Relaxed surfaces of BaSrCdMoO6 (P21)

Miller indices refer to the conventional cell with roughly a = 5.8 Å, b = 5.8 Å, c = 8.2 Å, beta = 90.1°. A slab's termination, or an adsorbate's site, needn't be the most stable one. Unless it was free, the lattice is the bulk crystal's, which may come from another functional.

A (011) slab (6 Ba, 6 Cd, 6 Mo, 36 O and 6 Sr atoms), relaxed in r2SCAN+rVV10 with the first 22 atoms held:
60
Lattice="5.8227 0 0 0.0295 10.0768 0 0 0 30.0574" pbc="T T F"
Cd 4.401 1.664 12.652
Cd 1.451 6.705 12.654
O 2.614 0.715 13.652
Ba 4.373 8.455 13.745
O 3.952 3.531 13.807
O 0.063 5.418 13.872
O 3.238 6.077 13.882
Sr 1.447 3.245 13.983
O 1.198 8.554 13.975
O 5.789 0.943 14.271
Mo 4.362 4.968 14.972
Mo 1.49 0.055 15.061
O 2.999 9.255 15.872
O 1.9 1.631 16.029
O 5.528 3.871 16.038
O 2.882 4.494 16.069
O 4.684 6.516 16.1
Ba 1.509 6.766 16.116
Sr 4.406 1.56 16.357
O 0.353 9.491 16.45
Cd 1.451 3.341 17.405
Cd 4.431 8.377 17.404
Cd 4.144 4.898 8.455
O 2.585 3.597 8.595
Ba 4.184 1.475 8.946
O 3.867 6.859 9.079
O 5.765 8.849 9.203
O 3.028 9.363 9.25
O 0.841 1.872 9.417
O 0.119 4.584 9.462
Sr 1.381 6.82 9.485
Mo 4.29 8.39 10.152
Mo 1.47 3.358 10.262
O 2.954 2.491 11.04
O 2.075 5.015 11.086
O 5.532 7.276 11.34
O 4.606 9.945 11.338
Ba 1.438 10.074 11.33
O 2.889 7.843 11.423
O 0.321 2.992 11.749
Sr 4.464 5.029 11.694
O 2.807 7.407 18.518
Sr 1.604 9.923 18.519
O 3.288 2.657 18.603
Ba 4.346 5.099 18.555
O 4.026 0.087 18.737
O 1.21 5.153 18.725
O 0.136 1.953 18.84
O 0.187 7.745 18.807
Mo 4.352 1.679 19.848
Mo 1.467 6.737 19.866
Sr 4.322 8.193 20.599
O 2.868 5.891 20.7
O 2.634 1.348 20.795
O 4.711 3.155 20.832
O 1.886 8.399 20.832
Ba 1.487 3.604 20.891
O 0.139 6.235 20.975
O 5.102 0.405 21.175
Cd 1.25 0.117 21.717

A (10-1) slab (6 Ba, 6 Cd, 6 Mo, 36 O and 6 Sr atoms), relaxed in r2SCAN+rVV10 with the first 22 atoms held:
60
Lattice="5.822 0 0 0 10.0942 0 0 0 30.0785" pbc="T T F"
Cd 2.933 0.85 12.644
Cd 0.022 5.868 12.69
O 1.76 4.781 13.619
O 1.176 9.977 13.713
Sr 0.196 2.528 13.833
Ba 2.813 7.573 13.831
O 4.422 4.565 13.905
O 4.298 9.747 13.986
O 0.033 7.573 14.214
O 2.798 2.375 14.281
Mo 2.918 4.117 15.017
Mo 0.007 9.32 15.062
O 5.709 0.967 15.798
O 2.944 5.864 15.865
O 1.387 3.69 16.092
Sr 3.107 0.815 16.246
Ba 5.724 5.864 16.247
O 1.511 8.872 16.174
O 4.087 3.46 16.366
O 4.671 8.656 16.459
Cd 0.022 2.492 17.434
Cd 2.933 7.569 17.389
Cd 2.678 3.979 8.423
O 0.675 3.671 8.756
O 1.594 7.981 9.034
Ba 2.887 0.529 9.06
O 3.26 5.779 9.347
O 4.311 8.286 9.271
O 0.275 0.952 9.368
O 4.065 2.758 9.355
Sr 5.769 6.033 9.442
Mo 2.914 7.52 10.174
Mo 5.817 2.524 10.263
O 5.575 4.232 11.149
O 1.634 2.292 11.2
O 2.738 9.203 11.199
O 1.57 6.711 11.35
Ba 5.77 9.183 11.424
Sr 3.114 4.354 11.594
O 4.225 6.886 11.564
O 4.818 1.703 11.674
O 1.907 1.64 18.405
O 1.314 6.551 18.515
Sr 0.203 9.083 18.485
Ba 2.859 4.254 18.655
O 4.481 6.726 18.728
O 4.545 1.051 18.878
O 5.649 4.234 18.879
O 2.664 9.205 18.93
Mo 2.906 0.819 19.815
Mo 0.003 5.917 19.904
Sr 2.858 7.404 20.636
O 1.154 0.585 20.723
O 3.186 2.39 20.711
O 0.349 7.658 20.732
O 1.4 5.151 20.807
Ba 5.798 2.814 21.019
O 4.505 5.456 21.044
O 3.586 9.766 21.322
Cd 5.589 9.458 21.656

A (11-2) slab (8 Ba, 8 Cd, 8 Mo, 48 O and 8 Sr atoms), relaxed in r2SCAN+rVV10 with the first 32 atoms held:
80
Lattice="8.234 0 0 0.0218 11.6529 0 0 0 27.6586" pbc="T T F"
O 1.186 0.687 12.087
Ba 1.082 3.588 12.308
Ba 5.233 3.606 12.338
O 4.985 6.232 12.326
Mo 3.108 6.63 12.334
O 1.22 6.996 12.305
Mo 3.059 0.668 12.416
Cd 7.165 0.731 12.369
Cd 7.214 6.583 12.398
Sr 0.886 9.559 12.456
Sr 5.036 9.581 12.483
O 4.955 0.662 12.789
O 2.862 5.13 13.544
O 2.876 10.753 13.459
O 6.966 8.393 13.712
O 7.464 2.449 13.802
O 3.328 7.783 13.831
O 2.82 1.809 13.947
O 7.386 5.111 14.139
O 7.6 10.994 14.078
O 5.303 3.603 14.992
Ba 1.116 6.522 15.244
Ba 5.2 6.504 15.214
O 0.868 9.148 15.232
Mo 7.226 9.547 15.24
O 5.337 9.913 15.211
Cd 3.048 3.647 15.274
Mo 7.177 3.584 15.322
Cd 3.098 9.499 15.303
Sr 0.898 0.844 15.389
Sr 4.981 0.823 15.362
O 0.839 3.578 15.695
O 7.012 2.458 8.105
O 7.626 8.246 8.182
O 7.277 5.277 8.415
O 7.207 10.97 8.403
O 5.141 9.233 9.048
Mo 7.323 3.726 9.288
Mo 6.974 9.422 9.307
O 0.985 3.476 9.382
Ba 0.826 0.624 9.517
Ba 5.335 0.872 9.498
Cd 3.112 3.729 9.563
O 5.209 3.914 9.569
Cd 3.051 9.471 9.584
Sr 0.682 6.77 9.73
Sr 5.321 6.446 9.757
O 0.99 9.534 9.905
O 7.124 2.247 10.727
O 2.846 5.593 10.707
O 6.978 8.002 10.706
O 3.409 11.27 10.833
O 7.39 4.908 10.971
O 6.886 10.636 10.975
O 3.232 2.217 11.229
O 3.518 8.085 11.199
O 6.98 1.983 16.33
O 6.983 8.041 16.471
O 2.851 11.218 16.682
O 3.305 5.254 16.776
O 7.451 10.624 16.827
O 3.239 2.173 16.887
O 3.233 7.933 16.905
O 6.93 4.587 16.971
Sr 4.834 3.581 18.041
O 1.115 6.402 17.995
Ba 1.249 9.324 18.035
O 5.058 0.548 18.056
Cd 7.154 0.756 18.126
Sr 1.372 3.815 18.067
Cd 7.257 6.487 18.051
Ba 4.985 9.579 18.063
O 1.043 1.157 18.217
Mo 2.945 0.813 18.332
Mo 3.283 6.541 18.393
O 5.149 6.64 18.439
O 3.12 5.028 19.34
O 2.955 10.958 19.288
O 3.322 2.1 19.478
O 2.904 7.845 19.515

A (112) slab (8 Ba, 8 Cd, 8 Mo, 48 O and 8 Sr atoms), relaxed in r2SCAN+rVV10 with the first 32 atoms held:
80
Lattice="8.234 0 0 0.02 11.6233 0 0 0 27.6935" pbc="T T F"
O 4.984 2.224 12.12
O 4.975 7.573 12.376
Mo 3.079 7.946 12.382
Cd 7.185 7.994 12.445
O 1.206 8.276 12.402
Ba 1.135 10.93 12.407
Ba 5.219 10.96 12.389
Mo 3.107 2.216 12.518
Cd 7.213 2.153 12.471
Sr 5.001 5 12.534
Sr 0.918 4.973 12.555
O 1.219 2.245 12.885
O 2.84 6.414 13.521
O 3.327 0.718 13.669
O 6.991 3.996 13.726
O 3.288 9.127 13.91
O 6.999 9.723 13.93
O 3.482 3.377 13.967
O 7.484 6.558 14.162
O 6.966 0.837 14.279
O 0.888 10.939 15.033
O 0.859 4.664 15.289
Mo 7.197 5.037 15.296
O 5.323 5.367 15.315
Ba 5.253 8.021 15.32
Ba 1.102 8.051 15.302
Sr 0.885 2.091 15.447
Cd 3.068 5.084 15.359
Cd 3.117 10.867 15.384
Mo 7.245 10.93 15.431
Sr 5.035 2.064 15.469
O 5.356 10.959 15.798
O 6.958 3.849 8.245
O 7.117 9.494 8.217
O 7.357 0.677 8.319
O 7.136 6.633 8.532
O 1.052 4.995 9.186
Mo 7.124 10.844 9.324
Mo 7.432 5.098 9.41
O 5.221 11.106 9.476
Ba 0.87 2.113 9.578
Ba 5.407 2.262 9.572
O 0.987 10.595 9.568
Cd 3.082 10.878 9.606
Cd 3.138 5.131 9.68
Sr 0.68 8.072 9.73
Sr 5.382 7.755 9.841
O 5.222 5.182 9.957
O 2.881 7.069 10.685
O 7.47 3.668 10.814
O 7.022 9.447 10.812
O 7.349 0.529 10.962
O 2.882 1.067 10.954
O 7.557 6.296 11.052
O 3.378 9.507 11.29
O 2.835 3.76 11.384
O 6.961 3.494 16.437
O 7.452 9.437 16.611
O 2.788 0.941 16.753
O 2.975 6.721 16.849
O 7.393 6.139 16.919
O 7.624 0.405 16.957
O 3.227 3.533 16.965
O 3.011 9.427 17.025
O 5.046 1.764 18.111
Ba 4.964 5.103 18.116
O 5.107 7.961 18.122
Sr 1.284 10.814 18.059
Cd 7.123 2.134 18.189
Ba 1.272 5.128 18.18
Cd 7.23 7.95 18.198
Sr 4.758 10.912 18.212
O 1.047 2.473 18.337
Mo 2.955 2.154 18.397
Mo 3.083 8.023 18.497
O 1.135 8.118 18.494
O 2.876 0.613 19.326
O 3.153 6.527 19.47
O 3.369 3.41 19.563
O 3.345 9.346 19.627

A (001) slab (4 Ba, 4 Cd, 4 Mo, 24 O and 4 Sr atoms), relaxed in r2SCAN+rVV10:
40
Lattice="5.8227 0 0 0 5.822 0 0 0 32.2576" pbc="T T F"
O 1.025 2.982 8.169
Ba 1.22 5.694 8.291
O 2.864 1.545 9.582
O 2.731 4.36 9.688
Mo 1.555 2.826 9.898
Cd 4.347 5.755 10.118
O 0.256 1.419 10.297
O 0.119 4.277 10.329
O 1.934 2.97 11.801
Sr 4.482 2.782 11.922
Sr 1.411 5.618 12.087
O 3.878 0.215 12.199
O 0.021 1.203 13.743
O 5.523 4.358 13.692
Mo 4.34 0.036 14.041
Cd 1.463 2.907 14.005
O 2.886 4.645 14.254
O 3.184 1.513 14.362
O 4.691 5.802 15.928
Ba 1.5 0.121 16.14
Ba 4.381 3.032 16.118
O 1.191 2.891 16.33
O 2.698 4.424 17.895
O 2.995 1.734 18.004
Mo 1.541 2.947 18.216
Cd 4.419 5.818 18.252
O 0.038 4.114 18.515
O 0.359 1.447 18.566
O 2.004 3.126 20.058
Sr 4.471 2.706 20.171
Sr 1.4 5.693 20.335
O 3.948 0.059 20.457
O 5.763 1.366 21.928
O 5.626 4.33 21.96
Cd 1.535 2.844 22.14
Mo 4.327 5.737 22.36
O 3.15 1.449 22.569
O 3.017 4.456 22.675
Ba 4.662 2.783 23.966
O 4.857 0.071 24.089

A (011) slab (12 Ba, 12 Cd, 12 Mo, 72 O and 12 Sr atoms), relaxed in r2SCAN+rVV10 with the first 44 atoms held:
120
Lattice="11.6233 0 0 5.8041 10.0958 0 0 0 30.0574" pbc="T T F"
Cd 2.151 0.403 12.652
Cd 7.992 0.448 12.654
Cd 5.053 5.451 12.652
Cd 10.894 5.496 12.654
Ba 10.955 2.091 13.745
O 2.219 2.426 13.652
Ba 13.857 7.139 13.745
O 5.121 7.474 13.652
O 6.896 4.91 13.807
O 9.798 9.957 13.807
O 7.567 2.293 13.872
O 9.459 4.259 13.882
O 10.469 7.341 13.872
O 12.361 9.307 13.882
Sr 4.994 2.177 13.983
O 12.623 4.794 13.975
Sr 7.896 7.224 13.983
O 15.525 9.842 13.975
O 3.737 4.607 14.271
O 6.639 9.655 14.271
Mo 7.937 3.838 14.972
Mo 10.839 8.886 14.972
Mo 2.207 3.729 15.061
Mo 5.109 8.776 15.061
O 12.333 2.883 15.872
O 15.235 7.931 15.872
O 3.369 2.588 16.029
O 6.405 3.374 16.038
O 6.271 7.636 16.029
O 9.307 8.422 16.038
O 5.362 0.309 16.069
Ba 8.016 0.367 16.116
O 9.119 2.787 16.1
O 8.264 5.357 16.069
Ba 10.918 5.415 16.116
O 12.021 7.835 16.1
O 10.954 0.011 16.45
Sr 2.059 0.451 16.357
O 13.856 5.059 16.45
Sr 4.961 5.499 16.357
Cd 5.076 2.125 17.405
Cd 10.858 2.079 17.404
Cd 13.76 7.127 17.404
Cd 7.978 7.173 17.405
Cd 13.587 3.718 8.337
Cd 8.44 3.724 8.581
O 10.469 3.42 8.725
Ba 2.576 0.079 8.815
O 5.19 0.919 8.839
O 8.035 5.801 8.852
Ba 5.253 5.559 9.093
O 13.362 5.625 9.1
O 15.236 7.642 9.122
O 10.209 0.731 9.21
O 12.684 2.091 9.183
O 3.933 3.3 9.246
O 6.864 8.14 9.32
O 12.526 8.232 9.273
Sr 7.746 0.395 9.415
O 6.743 2.976 9.515
Sr 10.911 5.805 9.457
O 9.578 7.964 9.628
Mo 13.795 7.265 10.127
Mo 5.052 2.049 10.241
Mo 10.916 2.084 10.164
Mo 8.056 7.122 10.302
O 3.57 1.191 10.985
O 11.269 3.697 11.202
O 6.537 6.208 11.15
O 6.233 0.953 11.308
O 9.301 1.922 11.255
O 9.175 5.877 11.288
O 14.993 6.197 11.348
Ba 5.121 8.736 11.253
O 14.102 8.788 11.295
O 11.948 1.077 11.39
O 12.31 6.666 11.405
Ba 2.237 3.849 11.487
Sr 10.876 8.81 11.609
O 5.137 3.387 11.691
Sr 7.772 3.848 11.723
O 8.067 8.402 11.763
Sr 2.208 3.556 18.393
Ba 8.017 3.746 18.436
O 3.522 1.081 18.582
O 0.931 1.41 18.584
O 9.885 6.433 18.57
Ba 10.84 8.958 18.587
O 13.508 8.973 18.622
O 9.393 1.086 18.718
O 4.638 4.007 18.727
O 6.547 5.929 18.716
O 3.922 6.647 18.697
O 7.687 8.96 18.722
O 6.72 1.455 18.772
O 10.742 3.873 18.771
Sr 16.695 8.936 18.764
O 12.634 5.688 19.107
Mo 7.992 0.37 19.891
Mo 2.099 0.485 19.858
Mo 10.895 5.511 19.874
Mo 5.051 5.607 19.858
Sr 10.841 1.996 20.597
Sr 13.777 7.36 20.648
O 9.126 5.175 20.708
O 15.069 9.44 20.692
Ba 5 2.003 20.771
O 2.312 2.19 20.758
O 11.248 7.016 20.812
O 5.456 7.091 20.8
O 9.218 9.749 20.81
O 6.452 10.059 20.807
Ba 7.984 7.419 20.912
O 12.377 9.928 20.871
O 6.07 4.399 21.015
O 3.477 5.269 21.012
O 8.372 1.924 21.052
O 11.437 4.26 21.367
Cd 13.473 4.149 21.543
Cd 7.954 3.827 21.754

A (001) slab (4 Ba, 4 Cd, 4 Mo, 24 O and 4 Sr atoms), relaxed in r2SCAN+rVV10 with the first 17 atoms held:
40
Lattice="5.8227 0 0 0 5.822 0 0 0 30.6097" pbc="T T F"
Mo 4.333 5.815 12.134
Cd 1.421 2.889 12.212
O 3.209 1.524 12.41
O 2.853 4.646 12.381
O 4.654 5.789 14.049
Ba 1.479 0.098 14.263
Ba 4.343 3.009 14.271
O 1.168 2.878 14.485
O 2.614 4.435 16.125
O 2.97 1.735 16.153
Cd 4.401 5.8 16.322
Mo 1.49 2.904 16.4
O 0.324 1.4 16.679
O 5.789 4.062 16.669
O 1.9 3.024 18.246
Sr 4.406 2.715 18.378
Sr 1.447 5.626 18.381
O 2.545 4.172 7.593
Cd 4.347 5.721 8.039
O 2.76 1.532 8.096
O 0.161 1.541 8.441
Mo 1.541 2.888 8.353
O 0.031 4.145 8.503
Sr 4.459 2.721 10.115
O 1.982 3.149 10.084
Sr 1.385 5.723 10.061
O 3.936 0.051 10.275
O 0.024 1.188 11.821
O 5.529 4.337 11.879
O 3.989 0.127 18.516
O 0.137 1.073 20.149
O 5.427 4.259 20.142
Mo 4.351 0.018 20.378
Cd 1.47 2.932 20.49
O 3.352 1.643 20.584
O 2.773 4.794 20.57
O 4.594 5.795 22.298
Ba 1.434 0.206 22.392
Ba 4.472 3.033 22.404
O 1.188 2.787 22.68

A (001) slab (6 Ba, 6 Cd, 6 Mo, 36 O and 6 Sr atoms), relaxed in r2SCAN+rVV10 with the first 23 atoms held:
60
Lattice="5.8227 0 0 0 5.822 0 0 0 38.8344" pbc="T T F"
O 1.168 2.878 14.485
O 2.614 4.435 16.125
O 2.97 1.735 16.153
Cd 4.401 5.8 16.322
Mo 1.49 2.904 16.4
O 0.324 1.4 16.679
O 5.789 4.062 16.669
O 1.9 3.024 18.246
Sr 4.406 2.715 18.378
Sr 1.447 5.626 18.381
O 3.952 0.113 18.514
O 0.063 1.151 20.09
O 5.528 4.311 20.08
Cd 1.451 2.889 20.437
Mo 4.362 5.815 20.359
O 3.238 1.524 20.634
O 2.882 4.646 20.606
O 4.684 5.789 22.274
Ba 1.509 0.098 22.488
Ba 4.373 3.009 22.496
O 1.198 2.878 22.71
O 2.643 4.435 24.349
O 2.999 1.735 24.378
O 2.621 4.23 7.576
Cd 4.353 0.102 8.062
O 2.751 1.648 8.32
Mo 1.53 3.081 8.406
O 0.078 4.347 8.438
O 0.14 1.734 8.486
Sr 1.392 0.144 10.111
Sr 4.425 3.016 10.107
O 1.921 3.41 10.132
O 3.96 5.644 10.279
O 5.622 1.474 11.764
O 5.776 4.629 11.967
Mo 4.33 0.045 12.116
O 2.96 1.373 12.238
Cd 1.412 2.974 12.274
O 3.094 4.495 12.524
O 4.65 0.191 14.042
Ba 1.475 0.071 14.239
Ba 4.35 2.959 14.263
Cd 4.433 5.799 24.535
Mo 1.514 2.904 24.625
O 0.351 1.403 24.884
O 5.821 4.067 24.874
O 1.894 3.019 26.48
Sr 4.423 2.708 26.568
Sr 1.508 5.635 26.571
O 4.026 0.129 26.72
O 0.174 1.054 28.358
O 5.435 4.242 28.354
Mo 4.386 0.013 28.587
Cd 1.495 2.933 28.71
O 3.386 1.643 28.785
O 2.794 4.802 28.769
O 4.62 5.793 30.505
Ba 1.467 0.202 30.6
Ba 4.495 3.028 30.611
O 1.218 2.785 30.893

A (100) slab (6 Ba, 6 Cd, 6 Mo, 36 O and 6 Sr atoms), relaxed in r2SCAN+rVV10 with the first 24 atoms held:
60
Lattice="5.822 0 0 0 8.2247 0 0 0 33.1644" pbc="T T F"
O 1.387 6.358 13.367
O 1.176 1.876 13.619
O 4.087 6.328 13.723
O 4.298 1.846 13.975
O 5.709 3.964 14.696
Mo 0.007 2.118 15.1
Ba 2.813 8.205 15.103
Sr 3.107 4.098 15.15
Cd 0.022 6.154 15.154
O 0.033 0.201 15.415
O 1.511 2.392 16.267
O 1.76 5.802 16.54
O 4.671 2.381 16.625
O 4.422 5.79 16.897
O 2.944 7.982 17.75
Cd 2.933 2.029 18.011
Sr 0.196 4.085 18.014
Mo 2.918 6.065 18.065
Ba 5.724 8.203 18.062
O 2.798 4.219 18.468
O 1.387 6.337 19.189
O 1.176 1.855 19.442
O 4.087 6.307 19.545
O 4.298 1.825 19.798
O 4.045 5.896 8.314
O 4.21 2.011 8.411
O 0.714 3.4 8.391
Ba 3.002 7.959 9.049
Cd 0.016 5.872 9.246
O 0.263 0.292 9.28
Mo 5.759 2.106 9.349
Sr 2.958 3.997 9.318
O 1.431 2.286 10.632
O 1.679 5.829 10.618
O 4.713 2.648 10.818
O 4.454 5.785 11.16
O 2.982 7.969 11.828
Ba 0.058 8.192 12.137
Cd 2.977 2.016 12.17
Mo 2.983 6.082 12.233
Sr 0.28 4.106 12.266
O 2.781 4.247 12.608
O 5.692 3.936 20.556
Mo 0.072 2.101 20.932
Sr 3.191 4.077 20.899
Cd 0.066 6.167 20.994
Ba 2.969 8.216 21.028
O 0.071 0.214 21.336
O 1.543 2.398 22.005
O 1.802 5.535 22.346
O 4.59 2.354 22.547
O 4.342 5.897 22.532
Sr 0.047 4.186 23.846
Mo 2.848 6.077 23.816
Cd 2.927 2.311 23.918
O 3.174 7.891 23.884
Ba 0.091 0.224 24.115
O 3.625 4.783 24.773
O 1.299 6.171 24.753
O 1.134 2.287 24.85

A (11-2) slab (12 Ba, 12 Cd, 12 Mo, 72 O and 12 Sr atoms), relaxed in r2SCAN+rVV10 with the first 44 atoms held:
120
Lattice="8.234 0 0 0.0218 11.6529 0 0 0 33.4702" pbc="T T F"
O 6.966 8.393 13.712
O 7.464 2.449 13.802
O 3.328 7.783 13.831
O 2.82 1.809 13.947
O 7.386 5.111 14.139
O 7.6 10.994 14.078
O 5.303 3.603 14.992
Ba 1.116 6.522 15.244
Ba 5.2 6.504 15.214
O 0.868 9.148 15.232
Mo 7.226 9.547 15.24
O 5.337 9.913 15.211
Cd 3.048 3.647 15.274
Mo 7.177 3.584 15.322
Cd 3.098 9.499 15.303
Sr 0.898 0.844 15.389
Sr 4.981 0.823 15.362
O 0.839 3.578 15.695
O 6.972 2.017 16.365
O 6.98 8.047 16.449
O 2.85 11.309 16.617
O 3.348 5.366 16.708
O 7.445 10.699 16.737
O 6.938 4.725 16.853
O 3.462 2.258 16.983
O 3.269 8.027 17.045
O 1.187 6.52 17.898
O 4.964 0.412 18.138
Mo 3.087 0.81 18.146
O 1.199 1.177 18.117
Ba 1.083 9.421 18.12
Ba 5.234 9.439 18.15
Cd 7.193 0.763 18.209
Mo 3.06 6.501 18.228
Cd 7.166 6.564 18.18
Sr 0.865 3.739 18.268
Sr 5.015 3.761 18.294
O 4.956 6.495 18.601
O 2.855 4.933 19.271
O 2.863 10.963 19.355
O 6.946 2.573 19.523
O 3.307 1.963 19.643
O 7.465 8.282 19.614
O 2.821 7.642 19.759
O 7.064 2.432 8.074
O 7.561 8.178 8.167
O 7.255 5.268 8.35
O 7.27 10.95 8.353
O 5.175 9.316 9.086
Mo 7.285 3.734 9.239
Mo 7.019 9.421 9.272
O 0.962 3.536 9.388
Ba 0.838 0.663 9.514
Ba 5.364 0.851 9.461
O 5.234 3.883 9.527
Cd 3.106 3.766 9.602
Cd 3.067 9.48 9.615
Sr 0.678 6.725 9.716
Sr 5.345 6.458 9.801
O 0.99 9.495 9.827
O 2.88 5.684 10.631
O 7.141 2.277 10.724
O 3.382 11.359 10.743
O 7.012 8.076 10.753
O 7.36 4.993 10.923
O 6.953 10.711 10.94
O 3.205 2.263 11.244
O 3.604 8.116 11.219
O 1.181 0.672 12.103
Ba 0.98 3.612 12.251
Ba 5.302 3.579 12.305
Mo 3.115 6.664 12.336
O 1.24 7.018 12.294
Sr 0.741 9.571 12.312
Mo 3.045 0.677 12.398
Cd 7.152 0.742 12.382
O 4.979 6.189 12.363
Cd 7.218 6.59 12.447
Sr 5.167 9.626 12.404
O 4.94 0.69 12.774
O 2.902 10.718 13.344
O 2.833 5.128 13.475
O 7.56 5.186 20.011
O 7.334 10.953 20.102
Cd 3.09 9.465 20.993
O 5.337 9.459 21.015
Ba 1.189 0.708 21.131
Ba 5.075 0.671 21.09
O 0.842 3.336 21.058
Cd 3.075 3.663 21.08
Mo 7.208 3.686 21.081
O 5.327 4.051 21.077
Mo 7.244 9.343 21.147
Sr 4.883 6.604 21.24
Sr 1.078 6.62 21.279
O 0.877 9.398 21.403
O 7.05 7.669 22.043
O 6.987 2.105 22.236
O 2.89 5.321 22.522
O 3.176 11.023 22.574
O 3.203 2.078 22.68
O 3.189 7.965 22.66
O 7.384 4.652 22.762
O 7.145 10.166 22.983
Cd 7.236 0.556 23.793
Sr 4.831 9.482 23.79
Sr 1.36 9.557 23.835
O 1.131 0.702 23.893
Ba 1.26 3.52 23.898
Ba 4.952 3.695 23.879
O 5.044 6.4 23.887
Cd 7.181 6.554 23.887
O 1.083 6.921 23.999
O 5.088 0.59 24.086
Mo 3.186 0.68 24.205
Mo 3.027 6.64 24.176
O 2.951 5.152 25.153
O 3.036 10.853 25.179
O 3.098 2.054 25.31
O 3.312 7.974 25.282

A (112) slab (12 Ba, 12 Cd, 12 Mo, 72 O and 12 Sr atoms), relaxed in r2SCAN+rVV10 with the first 45 atoms held:
120
Lattice="8.234 0 0 0.02 11.6233 0 0 0 33.5199" pbc="T T F"
O 3.327 0.718 13.669
O 6.991 3.996 13.726
O 3.288 9.127 13.91
O 6.999 9.723 13.93
O 3.482 3.377 13.967
O 7.484 6.558 14.162
O 6.966 0.837 14.279
O 0.888 10.939 15.033
O 0.859 4.664 15.289
Mo 7.197 5.037 15.296
O 5.323 5.367 15.315
Ba 5.253 8.021 15.32
Ba 1.102 8.051 15.302
Sr 0.885 2.091 15.447
Cd 3.068 5.084 15.359
Cd 3.117 10.867 15.384
Mo 7.245 10.93 15.431
Sr 5.035 2.064 15.469
O 5.356 10.959 15.798
O 6.958 3.505 16.435
O 2.875 1.087 16.64
O 7.464 9.432 16.582
O 7.406 6.218 16.823
O 2.882 6.814 16.843
O 7.6 0.468 16.88
O 3.368 3.649 17.075
O 2.869 9.551 17.193
O 5.005 8.029 17.946
O 4.976 1.755 18.202
Mo 3.08 2.128 18.209
O 1.207 2.457 18.228
Ba 1.136 5.112 18.233
Ba 5.22 5.141 18.215
Cd 7.186 2.175 18.272
Mo 3.128 8.021 18.345
Cd 7.234 7.958 18.297
Sr 0.939 10.779 18.382
Sr 5.022 10.805 18.36
O 1.24 8.05 18.711
O 2.841 0.596 19.348
O 3.348 6.523 19.495
O 7.012 9.801 19.553
O 3.289 3.309 19.736
O 6.999 3.904 19.756
O 3.503 9.182 19.793
O 7.035 3.788 8.242
O 7.032 9.45 8.223
O 7.373 0.648 8.281
O 7.084 6.621 8.467
O 0.969 5.104 9.332
Mo 7.168 10.823 9.294
Mo 7.31 5.111 9.39
O 0.964 10.566 9.519
O 5.24 11.094 9.494
Ba 0.837 2.185 9.587
Ba 5.389 2.212 9.555
Cd 3.081 10.901 9.633
Cd 3.091 5.194 9.74
Sr 0.674 8.011 9.731
O 5.214 5.135 9.841
Sr 5.404 7.829 9.83
O 2.954 7.211 10.564
O 7.076 9.49 10.846
O 7.342 0.597 10.918
O 2.858 1.099 10.929
O 7.378 3.709 10.852
O 7.382 6.351 11.038
O 2.808 3.777 11.391
O 3.352 9.605 11.356
O 4.965 2.243 12.116
Ba 1.01 10.934 12.338
Ba 5.298 11.015 12.349
Sr 5.145 4.978 12.396
O 4.959 7.574 12.37
Mo 3.093 7.991 12.365
O 1.214 8.219 12.367
Mo 3.096 2.226 12.536
Cd 7.209 2.166 12.484
Sr 0.798 5.012 12.457
Cd 7.191 7.998 12.503
O 1.217 2.219 12.888
O 2.836 6.404 13.404
O 7.436 0.751 20.122
O 7.149 6.653 20.258
Cd 3.133 5.022 21.118
O 0.878 5.107 21.123
O 0.88 10.504 21.114
Mo 7.214 10.795 21.147
Ba 1.204 2.148 21.229
Ba 5.136 2.149 21.244
Cd 3.093 10.879 21.156
O 5.349 11.091 21.2
Mo 7.214 5.039 21.269
Sr 4.978 7.865 21.34
Sr 1.168 7.952 21.313
O 5.343 5.204 21.486
O 7.302 3.377 22.249
O 7.026 9.178 22.197
O 2.971 6.656 22.591
O 3.031 0.821 22.711
O 3.229 9.28 22.732
O 3.148 3.543 22.791
O 7.367 0.155 22.866
O 7.359 5.797 23.105
Sr 1.369 4.998 23.853
Sr 4.866 5.091 23.948
Cd 7.224 7.813 23.905
O 5.127 2.081 24.034
Cd 7.276 2.082 23.984
O 5.063 7.68 24.016
O 1.121 8.122 24
Ba 1.338 10.841 24.041
Ba 4.986 10.88 23.97
O 1.178 2.343 24.206
Mo 3.097 7.908 24.237
Mo 3.142 2.207 24.338
O 2.942 6.41 25.192
O 3.116 0.735 25.341
O 3.341 3.575 25.419
O 3.237 9.255 25.373
